Relaxed crystal structures

LuAuS2 (R-3m), relaxed in HSE06:
{"group": "R-3m", "cell": {"a": 4.022, "c": 21.976}, "sites": [["Lu", "3a", 0, 0, 0], ["Au", "3b", 0, 0, 0.5], ["S", "6c", 0, 0, 0.3957]]}

LuAgS2 (Pnma), relaxed in HSE06:
{"group": "Pnma", "cell": {"a": 13.268, "b": 3.986, "c": 6.641}, "sites": [["Ag", "4c", 0.0773, 0.25, 0.0743], ["Lu", "4c", 0.363, 0.25, 0.0133], ["S", "4c", 0.0361, 0.25, 0.7086], ["S", "4c", 0.2232, 0.25, 0.308]]}

LuAgS2 (P3m1), relaxed in HSE06:
{"group": "P3m1", "cell": {"a": 3.953, "c": 6.733}, "sites": [["Ag", "1a", 0, 0, 0], ["Lu", "1b", "1/3", "2/3", 0.4326], ["S", "1a", 0, 0, 0.6339], ["S", "1c", "2/3", "1/3", 0.2057]]}

LuAgS2 (R-3m), relaxed in HSE06:
{"group": "R-3m", "cell": {"a": 3.991, "c": 22.511}, "sites": [["Lu", "3a", 0, 0, 0], ["Ag", "3b", 0, 0, 0.5], ["S", "6c", 0, 0, 0.3953]]}

YAgS2 (R-3m), relaxed in r2SCAN:
{"group": "R-3m", "cell": {"a": 4.065, "c": 22.573}, "sites": [["Y", "3a", 0, 0, 0], ["Ag", "3b", 0, 0, 0.5], ["S", "6c", 0, 0, 0.3961]]}

YAgSe2 (Pnma), relaxed in r2SCAN:
{"group": "Pnma", "cell": {"a": 14.047, "b": 4.22, "c": 6.927}, "sites": [["Ag", "4c", 0.0617, 0.25, 0.0963], ["Y", "4c", 0.3641, 0.25, 0.9985], ["Se", "4c", 0.0403, 0.25, 0.7172], ["Se", "4c", 0.2211, 0.25, 0.292]]}

LuAgSe2 (Pnma), relaxed in r2SCAN:
{"group": "Pnma", "cell": {"a": 13.764, "b": 4.13, "c": 6.899}, "sites": [["Ag", "4c", 0.0659, 0.25, 0.088], ["Lu", "4c", 0.3634, 0.25, -0.0003], ["Se", "4c", 0.0397, 0.25, 0.7112], ["Se", "4c", 0.2239, 0.25, 0.2972]]}

LuAgSe2 (Pnma), relaxed in HSE06:
{"group": "Pnma", "cell": {"a": 13.838, "b": 4.156, "c": 6.891}, "sites": [["Ag", "4c", 0.069, 0.25, 0.091], ["Lu", "4c", 0.3638, 0.25, 1.0033], ["Se", "4c", 0.0385, 0.25, 0.7134], ["Se", "4c", 0.2248, 0.25, 0.3036]]}
